Relaxed structures from a DFT study of CCCHCO adsorbed on Ru(10-11)

They can include metastable forms and reference structures, such as a clean host or a free molecule. Learned potentials proposed many of the starting structures, and made any amorphous part.

A slab (C4HORu56), relaxed in rev-vdW-DF2 with the first 28 atoms held:
62
Lattice="9.7555 0 0 -4.8777 9.4871 0 0 0 22.5" pbc="T T F"
Ru 3.493 0 6
Ru 8.371 1.355 6
Ru 3.493 2.711 6
Ru -1.385 4.066 6
Ru 3.493 5.421 6
Ru -1.385 6.777 6
Ru 3.493 8.132 6
Ru 0.866 0 6.343
Ru 5.743 1.355 6.343
Ru 0.866 2.711 6.343
Ru 5.744 4.066 6.343
Ru 0.866 5.421 6.343
Ru 5.744 6.777 6.343
Ru 0.866 8.132 6.343
Ru 7.241 0 8.058
Ru 2.363 1.355 8.058
Ru 7.241 2.711 8.058
Ru 2.363 4.066 8.058
Ru -2.515 5.421 8.058
Ru 2.363 6.777 8.058
Ru -2.515 8.132 8.058
Ru 4.614 0 8.401
Ru -0.264 1.355 8.401
Ru 4.614 2.711 8.401
Ru -0.264 4.066 8.401
Ru 4.614 5.421 8.401
Ru -0.264 6.777 8.401
Ru 4.614 8.132 8.401
Ru 1.214 0.011 10.15
Ru 1.226 2.726 10.137
Ru 1.234 5.416 10.117
Ru 6.108 6.782 10.129
Ru 1.207 8.134 10.145
Ru 6.113 1.351 10.164
Ru 6.124 4.08 10.185
Ru -1.39 5.469 10.421
Ru 3.501 1.385 10.506
Ru 8.335 2.695 10.477
Ru 3.499 4.062 10.492
Ru 3.479 6.766 10.486
Ru -1.413 8.153 10.482
Ru 3.468 9.476 10.482
Ru 0.154 1.359 12.129
Ru 0.09 4.092 12.111
Ru 0.068 6.784 12.133
Ru 5.011 8.134 12.143
Ru 0.13 9.467 12.135
Ru 5.043 2.659 12.259
Ru 5.027 5.407 12.258
Ru -2.536 6.763 12.427
Ru 2.323 8.103 12.409
Ru -2.545 9.479 12.422
Ru 7.33 1.254 12.505
Ru 2.341 2.661 12.472
Ru 7.335 4.075 12.51
Ru 2.291 5.531 12.465
C 3.275 4.169 13.445
C 4.607 4.128 13.829
C 6.699 2.907 14.067
O 7.382 1.887 14.486
C 5.333 3.093 14.475
H 4.877 2.435 15.224

A slab (C4HORu56), relaxed in rev-vdW-DF2 with the first 28 atoms held:
62
Lattice="9.7555 0 0 -4.8777 9.4871 0 0 0 22.5" pbc="T T F"
Ru 3.493 0 6
Ru 8.371 1.355 6
Ru 3.493 2.711 6
Ru -1.385 4.066 6
Ru 3.493 5.421 6
Ru -1.385 6.777 6
Ru 3.493 8.132 6
Ru 0.866 0 6.343
Ru 5.743 1.355 6.343
Ru 0.866 2.711 6.343
Ru 5.744 4.066 6.343
Ru 0.866 5.421 6.343
Ru 5.744 6.777 6.343
Ru 0.866 8.132 6.343
Ru 7.241 0 8.058
Ru 2.363 1.355 8.058
Ru 7.241 2.711 8.058
Ru 2.363 4.066 8.058
Ru -2.515 5.421 8.058
Ru 2.363 6.777 8.058
Ru -2.515 8.132 8.058
Ru 4.614 0 8.401
Ru -0.264 1.355 8.401
Ru 4.614 2.711 8.401
Ru -0.264 4.066 8.401
Ru 4.614 5.421 8.401
Ru -0.264 6.777 8.401
Ru 4.614 8.132 8.401
Ru 1.236 0.007 10.136
Ru 1.232 5.439 10.125
Ru 6.096 6.779 10.149
Ru 6.104 1.349 10.163
Ru 1.225 2.721 10.164
Ru 6.115 4.086 10.151
Ru 1.218 8.143 10.151
Ru 8.367 0.007 10.486
Ru 3.491 1.361 10.489
Ru 8.337 2.722 10.456
Ru 3.48 4.073 10.466
Ru -1.369 5.436 10.473
Ru 3.469 6.798 10.481
Ru -1.395 8.143 10.496
Ru 4.973 5.431 12.148
Ru 0.12 6.777 12.143
Ru 5.019 8.129 12.144
Ru 0.151 1.389 12.202
Ru 4.992 2.7 12.174
Ru 0.155 4.059 12.207
Ru 0.078 9.458 12.193
Ru 2.308 0.012 12.435
Ru 2.387 2.727 12.42
Ru 2.338 5.427 12.42
Ru -2.552 6.768 12.423
Ru 2.358 8.093 12.415
Ru 7.263 1.272 12.49
Ru 7.201 4.167 12.491
C -0.954 2.791 13.357
C 5.412 1.627 13.909
C 7.563 2.783 13.972
O 4.666 0.603 14.211
C 6.699 1.804 14.558
H 7 1.16 15.392

A slab (C4HORu56), relaxed in rev-vdW-DF2 with the first 28 atoms held:
62
Lattice="9.7555 0 0 -4.8777 9.4871 0 0 0 22.5" pbc="T T F"
Ru 3.493 0 6
Ru 8.371 1.355 6
Ru 3.493 2.711 6
Ru -1.385 4.066 6
Ru 3.493 5.421 6
Ru -1.385 6.777 6
Ru 3.493 8.132 6
Ru 0.866 0 6.343
Ru 5.743 1.355 6.343
Ru 0.866 2.711 6.343
Ru 5.744 4.066 6.343
Ru 0.866 5.421 6.343
Ru 5.744 6.777 6.343
Ru 0.866 8.132 6.343
Ru 7.241 0 8.058
Ru 2.363 1.355 8.058
Ru 7.241 2.711 8.058
Ru 2.363 4.066 8.058
Ru -2.515 5.421 8.058
Ru 2.363 6.777 8.058
Ru -2.515 8.132 8.058
Ru 4.614 0 8.401
Ru -0.264 1.355 8.401
Ru 4.614 2.711 8.401
Ru -0.264 4.066 8.401
Ru 4.614 5.421 8.401
Ru -0.264 6.777 8.401
Ru 4.614 8.132 8.401
Ru 1.245 0.024 10.14
Ru 6.112 1.368 10.129
Ru 1.219 2.713 10.148
Ru 1.226 5.429 10.136
Ru 6.097 4.074 10.15
Ru 6.115 6.773 10.166
Ru 1.234 8.139 10.185
Ru 8.362 0.006 10.476
Ru 3.515 1.367 10.47
Ru 8.347 2.729 10.485
Ru 3.467 4.063 10.48
Ru -1.385 5.426 10.491
Ru 3.482 6.781 10.47
Ru -1.406 8.141 10.462
Ru 0.105 1.376 12.146
Ru 4.996 2.722 12.145
Ru 0.129 4.067 12.149
Ru 4.972 5.4 12.135
Ru 5.003 8.142 12.136
Ru 0.137 6.802 12.209
Ru 0.168 9.468 12.215
Ru 7.215 1.366 12.424
Ru 2.332 2.716 12.419
Ru 7.21 4.04 12.419
Ru 2.328 5.423 12.418
Ru 2.342 0.114 12.472
Ru -2.532 6.697 12.514
Ru 2.414 8.119 12.462
C -0.981 8.184 13.358
C -2.217 8.226 13.967
C 5.14 7.714 14.137
C -3.219 7.396 14.539
O 4.125 7.603 14.815
H -3.035 6.756 15.411

A slab (C4HORu56), relaxed in rev-vdW-DF2 with the first 28 atoms held:
62
Lattice="9.7555 0 0 -4.8777 9.4871 0 0 0 22.5" pbc="T T F"
Ru 3.493 0 6
Ru 8.371 1.355 6
Ru 3.493 2.711 6
Ru -1.385 4.066 6
Ru 3.493 5.421 6
Ru -1.385 6.777 6
Ru 3.493 8.132 6
Ru 0.866 0 6.343
Ru 5.743 1.355 6.343
Ru 0.866 2.711 6.343
Ru 5.744 4.066 6.343
Ru 0.866 5.421 6.343
Ru 5.744 6.777 6.343
Ru 0.866 8.132 6.343
Ru 7.241 0 8.058
Ru 2.363 1.355 8.058
Ru 7.241 2.711 8.058
Ru 2.363 4.066 8.058
Ru -2.515 5.421 8.058
Ru 2.363 6.777 8.058
Ru -2.515 8.132 8.058
Ru 4.614 0 8.401
Ru -0.264 1.355 8.401
Ru 4.614 2.711 8.401
Ru -0.264 4.066 8.401
Ru 4.614 5.421 8.401
Ru -0.264 6.777 8.401
Ru 4.614 8.132 8.401
Ru 6.142 1.342 10.149
Ru 1.219 2.717 10.146
Ru 6.119 4.083 10.144
Ru 1.206 5.42 10.146
Ru 6.112 6.783 10.133
Ru 1.213 0.01 10.154
Ru 1.219 8.144 10.16
Ru 3.46 4.083 10.44
Ru 3.474 1.357 10.469
Ru 8.341 2.709 10.496
Ru -1.405 5.425 10.484
Ru 3.461 6.772 10.493
Ru -1.408 8.139 10.49
Ru 3.493 9.456 10.459
Ru 5.024 0.009 12.137
Ru 0.145 1.355 12.138
Ru 4.998 2.733 12.068
Ru 5.011 8.148 12.136
Ru 0.123 4.067 12.154
Ru 4.994 5.441 12.172
Ru 0.138 6.771 12.15
Ru 2.357 0.007 12.424
Ru -2.528 6.815 12.419
Ru 2.346 8.131 12.434
Ru 2.349 2.707 12.476
Ru 7.278 4.116 12.536
Ru 2.36 5.433 12.504
Ru 7.222 1.367 12.569
C 3.776 4.101 13.377
C 5.037 3.776 13.822
C 7.062 2.537 14.211
C 6.23 3.655 14.581
O 7.919 1.841 14.79
H 6.424 4.22 15.5

A slab (C4HORu56), relaxed in rev-vdW-DF2 with the first 28 atoms held:
62
Lattice="9.7555 0 0 -4.8777 9.4871 0 0 0 22.5" pbc="T T F"
Ru 3.493 0 6
Ru 8.371 1.355 6
Ru 3.493 2.711 6
Ru -1.385 4.066 6
Ru 3.493 5.421 6
Ru -1.385 6.777 6
Ru 3.493 8.132 6
Ru 0.866 0 6.343
Ru 5.743 1.355 6.343
Ru 0.866 2.711 6.343
Ru 5.744 4.066 6.343
Ru 0.866 5.421 6.343
Ru 5.744 6.777 6.343
Ru 0.866 8.132 6.343
Ru 7.241 0 8.058
Ru 2.363 1.355 8.058
Ru 7.241 2.711 8.058
Ru 2.363 4.066 8.058
Ru -2.515 5.421 8.058
Ru 2.363 6.777 8.058
Ru -2.515 8.132 8.058
Ru 4.614 0 8.401
Ru -0.264 1.355 8.401
Ru 4.614 2.711 8.401
Ru -0.264 4.066 8.401
Ru 4.614 5.421 8.401
Ru -0.264 6.777 8.401
Ru 4.614 8.132 8.401
Ru 1.237 0.015 10.116
Ru 6.082 1.358 10.148
Ru 1.211 2.722 10.145
Ru 6.098 4.078 10.149
Ru 1.229 5.422 10.151
Ru 6.118 6.783 10.182
Ru 1.221 8.139 10.157
Ru 8.366 0.004 10.468
Ru 3.471 1.367 10.487
Ru 8.343 2.713 10.488
Ru 3.483 4.062 10.464
Ru -1.394 5.43 10.492
Ru 3.484 6.784 10.475
Ru -1.403 8.136 10.477
Ru 4.962 0.032 12.143
Ru 0.123 1.358 12.136
Ru 5.005 2.713 12.138
Ru 0.103 4.035 12.149
Ru 4.993 5.414 12.162
Ru 0.102 6.787 12.218
Ru 5.007 8.128 12.171
Ru 2.335 0.036 12.409
Ru 7.218 1.346 12.409
Ru 2.334 2.706 12.415
Ru 7.232 4.032 12.42
Ru 2.351 5.344 12.483
Ru -2.463 6.786 12.535
Ru 2.378 8.237 12.496
C 1.342 6.777 13.752
C 5.104 6.895 13.841
C 2.675 6.821 14.009
O -3.438 6.727 14.326
C 3.93 6.33 14.452
H 4.021 5.681 15.332
